Relaxed surfaces of Bi2TeS2 (R3m)

Miller indices refer to the conventional cell with roughly a = 4.1 Å, c = 29.1 Å. A slab's termination, or an adsorbate's site, needn't be the most stable one. Unless it was free, the lattice is the bulk crystal's, which may come from another functional.

A (0001) slab (4 Bi, 4 S and 2 Te atoms), relaxed in r2SCAN+rVV10 with the first 4 atoms held:
10
Lattice="4.135 0 0 -2.0675 3.581 0 0 0 30.9924" pbc="T T F"
Bi 0 0 12.219
Te 2.067 1.194 14.038
S 0 2.387 16.954
Bi 0 0 18.336
S 0 0 7.256
Bi 2.067 1.194 8.611
S 0 2.387 10.426
S 2.067 1.194 20.14
Bi 0 2.387 21.936
Te 0 0 23.764

A (11-20) slab (12 Bi, 12 S and 6 Te atoms), relaxed in r2SCAN+rVV10:
30
Lattice="7.162 0 0 2.3873 9.7241 0 0 0 24.7975" pbc="T T F"
Te 4.602 1.499 6.825
Bi 9.404 9.629 7.127
S 2.469 4.701 7.357
Bi 7.449 6.006 7.357
S 4.797 7.803 7.356
S 8.454 7.931 8.901
Bi 5.843 9.697 9.019
Te 1.05 1.726 9.076
Bi 3.806 6.132 9.091
S 6.186 4.767 9.22
Te 4.645 1.902 11.319
S 4.704 8.022 11.401
Bi 7.058 0.142 11.467
Bi 7.188 6.242 11.539
S 2.3 4.825 11.565
S 5.881 4.825 13.233
Bi 3.477 0.142 13.331
Bi 3.607 6.242 13.259
S 8.285 8.022 13.397
Te 1.064 1.902 13.478
S 2.605 4.767 15.577
Te 4.631 1.726 15.722
Bi 7.387 6.132 15.707
Bi 9.424 9.697 15.779
S 4.873 7.931 15.896
S 6.05 4.701 17.44
Bi 3.868 6.006 17.441
S 8.378 7.803 17.441
Bi 5.823 9.629 17.67
Te 1.021 1.499 17.972

A (0 1 -1 11) slab (12 Bi, 12 S and 6 Te atoms), relaxed in r2SCAN+rVV10 with the first 12 atoms held:
30
Lattice="4.135 0 0 2.0675 16.3391 0 0 0 27.7457" pbc="T T F"
S 4.135 8.635 11.492
Bi 2.067 10.417 11.892
Te 4.135 3.063 11.991
S 4.135 12.427 12.601
Bi 2.067 14.482 13.37
S 2.067 5.758 13.624
Bi 4.135 7.539 14.024
Te 2.067 0.185 14.122
S 2.067 9.549 14.732
Bi 4.135 11.604 15.501
S 4.135 2.88 15.755
Te 2.067 13.647 16.253
S 4.135 14.222 7.304
Bi 2.067 16.081 7.85
S 2.067 1.608 8.422
Bi 4.135 4.136 9.191
S 2.067 11.35 9.337
Te 2.067 6.102 9.626
Bi 4.135 13.132 9.658
S 2.067 15.263 10.348
Bi 2.067 1.063 11.147
Bi 2.067 4.616 16.211
S 4.135 6.623 17.105
S 2.067 0.106 17.688
Bi 2.067 8.82 17.744
Bi 4.135 1.662 18.129
Te 4.135 10.846 18.442
S 2.067 3.891 18.904
Bi 4.135 5.729 19.571
Te 2.067 7.817 20.519

A (01-18) slab (12 Bi, 12 S and 6 Te atoms), relaxed in r2SCAN+rVV10 with the first 10 atoms held:
30
Lattice="4.135 0 0 0 13.629 0 0 0 28.5987" pbc="T T F"
S 0 12.234 12.34
Bi 2.067 0.428 12.456
S 0 2.523 12.842
Bi 2.067 4.674 13.28
Te 0 6.808 13.704
S 2.067 9.725 14.895
Bi 0 11.547 15.012
S 2.067 0.014 15.397
Bi 0 2.165 15.835
Te 2.067 4.299 16.259
S 0 3.405 7.312
Bi 2.067 5.317 7.544
S 0 7.266 7.808
Bi 2.067 9.891 7.979
Te 0 11.901 8.117
S 2.067 0.947 9.779
Bi 0 2.756 9.833
S 2.067 4.958 10.133
Bi 0 7.223 10.558
Te 2.067 9.36 10.908
S 0 7.076 17.47
Bi 2.067 8.894 17.635
S 0 10.994 18.179
Bi 2.067 13.349 18.447
Te 0 1.813 18.861
S 2.067 4.667 19.772
Bi 0 6.284 19.991
S 2.067 8.599 20.382
Bi 0 10.554 20.751
Te 2.067 12.752 21.347
